Relaxed structures: Pnma GeS(001) on F-43m TiNiSn(110)

2 cells of GeS(001) on 3 of TiNiSn(110), with [010] along [1-1-2]; the film is strained by +0.2% and −3.0% in the plane and +0.8% along its normal. The learned potential PET-MAD placed the film on the substrate, for up to three pairs of terminations. DFT then relaxed up to 6 Å on each side of the interface, with the rest of the substrate held and the rest of the film rigid, and the same atoms of each slab alone.

The interface (40 Ge, 33 Ni, 40 S, 33 Sn and 33 Ti atoms), relaxed in r2SCAN+rVV10:
179
Lattice="4.1671 5.8931 0 -8.3341 5.8931 0 0 0 60.48" pbc="T T F"
Sn 0.001 2.871 7.747
Sn -4.166 8.764 7.747
Sn 0.001 8.764 7.747
Ni -2.083 4.353 8.022
Ni 2.085 4.353 8.022
Ti -4.166 5.792 8.034
Ti 0.001 5.792 8.034
Ni -2.083 10.246 8.022
Ti -4.166 11.685 8.034
Ti -2.081 2.945 9.938
Ti -6.248 8.838 9.938
Ti -2.081 8.838 9.938
Ni 0 1.463 9.97
Sn -6.25 5.905 10.009
Sn -2.083 5.905 10.009
Sn 2.084 5.905 10.009
Ni -4.167 7.356 9.97
Ni 0 7.356 9.97
Sn -4.167 2.948 12.046
Sn 0 2.948 12.046
Sn -4.167 8.841 12.046
Ti 0.001 0.003 12.067
Ni -2.083 4.418 12.065
Ni 2.084 4.418 12.065
Ti -4.166 5.896 12.067
Ti 0.001 5.896 12.067
Ni -2.083 10.311 12.065
Ni 0 1.473 14.13
Ti -2.083 2.947 14.13
Ti 2.084 2.947 14.13
Sn -6.251 5.893 14.13
Sn -2.083 5.893 14.13
Sn 2.083 5.893 14.13
Ni -4.167 7.366 14.13
Ni 0 7.366 14.13
Ti -2.083 8.84 14.13
Ti 0 0 16.214
Sn -4.167 2.947 16.214
Sn 0 2.947 16.214
Ni -6.251 4.42 16.214
Ni -2.084 4.42 16.214
Ni 2.083 4.42 16.214
Ti -4.167 5.893 16.214
Ti 0 5.893 16.214
Sn -4.167 8.84 16.214
Ni 0 1.473 18.297
Ti -2.083 2.947 18.297
Ti 2.084 2.947 18.297
Sn -6.251 5.893 18.297
Sn -2.083 5.893 18.297
Sn 2.083 5.893 18.297
Ni -4.167 7.366 18.297
Ni 0 7.366 18.297
Ti -2.083 8.84 18.297
Ti 0 0 20.381
Sn -4.167 2.947 20.381
Sn 0 2.947 20.381
Ni -6.251 4.42 20.381
Ni -2.084 4.42 20.381
Ni 2.083 4.42 20.381
Ti -4.167 5.893 20.381
Ti 0 5.893 20.381
Sn -4.167 8.84 20.381
Ni 0 1.473 22.464
Ti -2.083 2.947 22.464
Ti 2.084 2.947 22.464
Sn -6.251 5.893 22.464
Sn -2.083 5.893 22.464
Sn 2.083 5.893 22.464
Ni -4.167 7.366 22.464
Ni 0 7.366 22.464
Ti -2.083 8.84 22.464
Sn -0.005 2.944 24.529
Ni -2.083 4.417 24.54
Ti -4.173 5.881 24.549
Sn -4.172 8.828 24.545
Sn 0.005 8.834 24.535
Ni -2.087 10.304 24.543
Ni 2.082 4.418 24.567
Ti 0.007 5.885 24.551
Ti 4.158 5.887 24.555
Ni 0.002 1.472 26.61
Ti -2.073 2.937 26.586
Ti 2.045 2.902 26.584
Sn -6.288 5.874 26.64
Sn -2.066 5.891 26.627
Ni -4.184 7.326 26.627
Ni 0.005 7.34 26.595
Ti -2.073 8.806 26.585
Sn 2.089 5.872 26.7
Sn -4.225 9.02 28.505
Sn 0.09 3.017 28.65
Ni -6.227 4.415 28.644
Ni -2.112 4.419 28.645
Sn -0.055 8.837 28.628
Ti -4.161 5.887 28.718
Ni 2.101 4.569 28.898
Ti -0.046 5.882 28.92
Ti 0.061 0.171 29.028
Ge -2.131 1.617 29.64
S -4.204 7.46 30.459
S -6.502 4.998 30.716
Ge -2.103 4.878 30.888
Ge -1.927 8.429 31.111
Ge 1.946 4.502 31.222
Ge 0.063 1.325 31.414
S -0.091 5.914 31.445
S -1.892 2.664 31.798
Ge -4.39 4.402 31.986
S 1.497 2.692 32.709
S 3.339 5.495 32.928
S -2.841 8.157 33.579
S -5.289 5.456 33.786
Ge -0.331 3.936 34.117
Ge 1.629 6.843 34.141
Ge -4.131 6.997 35.201
Ge -2.253 9.74 35.2
S -0.924 2.125 35.566
S 1.129 5.054 35.722
S -2.363 5.477 35.822
S -0.296 8.467 35.857
Ge -7.323 6.769 36.382
Ge -5.239 9.715 36.382
Ge -3.158 3.825 37.419
Ge -1.074 6.772 37.419
S -6.538 8.431 37.967
S -4.455 11.377 37.967
S -5.074 5.191 38.058
S -2.991 8.138 38.058
Ge -0.123 3.9 38.598
Ge 1.96 6.847 38.598
Ge -4.292 6.849 39.641
Ge -2.208 9.796 39.641
S -0.905 2.243 40.184
S 1.178 5.189 40.184
S -2.373 5.485 40.275
S -0.289 8.431 40.275
Ge -7.323 6.769 40.825
Ge -5.239 9.715 40.825
Ge -3.158 3.825 41.862
Ge -1.074 6.772 41.862
S -6.538 8.431 42.41
S -4.455 11.377 42.41
S -5.074 5.191 42.501
S -2.991 8.138 42.501
Ge -0.123 3.9 43.041
Ge 1.96 6.847 43.041
Ge -4.292 6.849 44.084
Ge -2.208 9.796 44.084
S -0.905 2.243 44.627
S 1.178 5.189 44.627
S -2.373 5.485 44.718
S -0.289 8.431 44.718
Ge -7.323 6.769 45.268
Ge -5.239 9.715 45.268
Ge -3.158 3.825 46.305
Ge -1.074 6.772 46.305
S -6.538 8.431 46.853
S -4.455 11.377 46.853
S -5.064 5.178 47.004
S -2.98 8.125 47.004
Ge -0.108 3.889 47.57
Ge 1.975 6.835 47.57
Ge -4.314 6.859 48.581
Ge -2.231 9.805 48.581
S -0.887 2.23 49.154
S 1.196 5.177 49.154
S -2.389 5.498 49.307
S -0.306 8.444 49.307
Ge -7.303 6.765 49.792
Ge -5.219 9.712 49.792
Ge -3.152 3.828 50.873
Ge -1.068 6.774 50.873
S 1.761 2.567 51.369
S -5.135 5.227 51.428
S 3.845 5.513 51.369
S -3.051 8.174 51.428
Ge -4.909 7.28 52.687
Ge -2.825 10.227 52.687

The strained slab of Pnma GeS(001) alone (40 Ge and 40 S atoms), relaxed in r2SCAN+rVV10:
80
Lattice="4.1671 5.8931 0 -8.3341 5.8931 0 0 0 35.84" pbc="T T F"
Ge -0.775 4.26 6.634
Ge 1.308 7.207 6.635
S -1.032 2.232 7.921
S 1.051 5.179 7.921
S -2.465 5.453 7.895
S -0.382 8.401 7.895
Ge -7.367 6.713 8.441
Ge -5.284 9.66 8.442
Ge -3.195 3.759 9.488
Ge -1.111 6.706 9.487
S 1.747 2.478 10.013
S 3.831 5.425 10.012
S -5.116 5.116 10.105
S -3.032 8.063 10.105
Ge -0.208 3.858 10.706
Ge 1.875 6.804 10.705
Ge -4.332 6.772 11.699
Ge -2.248 9.718 11.7
S -0.954 2.174 12.283
S 1.13 5.121 12.283
S -2.423 5.42 12.403
S -0.339 8.366 12.403
Ge -7.377 6.709 12.959
Ge -5.293 9.655 12.959
Ge -3.212 3.765 13.997
Ge -1.128 6.712 13.997
S 1.742 2.478 14.544
S 3.825 5.424 14.544
S -5.128 5.131 14.636
S -3.045 8.078 14.636
Ge -0.177 3.84 15.176
Ge 1.906 6.787 15.176
Ge -4.346 6.789 16.218
Ge -2.262 9.736 16.218
S -0.96 2.183 16.762
S 1.124 5.129 16.762
S -2.426 5.425 16.852
S -0.343 8.371 16.852
Ge -7.377 6.709 17.402
Ge -5.293 9.655 17.402
Ge -3.212 3.765 18.439
Ge -1.128 6.712 18.439
S 1.742 2.478 18.987
S 3.825 5.424 18.987
S -5.128 5.131 19.079
S -3.045 8.078 19.079
Ge -0.177 3.84 19.619
Ge 1.906 6.787 19.619
Ge -4.346 6.789 20.661
Ge -2.262 9.736 20.661
S -0.96 2.183 21.204
S 1.124 5.129 21.204
S -2.426 5.425 21.295
S -0.343 8.371 21.295
Ge -7.377 6.709 21.845
Ge -5.293 9.655 21.845
Ge -3.212 3.765 22.882
Ge -1.128 6.712 22.882
S 1.742 2.478 23.43
S 3.825 5.424 23.43
S -5.118 5.118 23.581
S -3.034 8.065 23.581
Ge -0.163 3.829 24.148
Ge 1.921 6.775 24.148
Ge -4.368 6.799 25.159
Ge -2.284 9.745 25.159
S -0.941 2.17 25.731
S 1.142 5.117 25.731
S -2.443 5.438 25.884
S -0.359 8.384 25.884
Ge -7.357 6.705 26.369
Ge -5.273 9.652 26.369
Ge -3.206 3.768 27.451
Ge -1.122 6.714 27.451
S 1.707 2.507 27.947
S 3.791 5.453 27.947
S -5.189 5.167 28.006
S -3.105 8.114 28.006
Ge -4.963 7.22 29.264
Ge -2.879 10.167 29.264
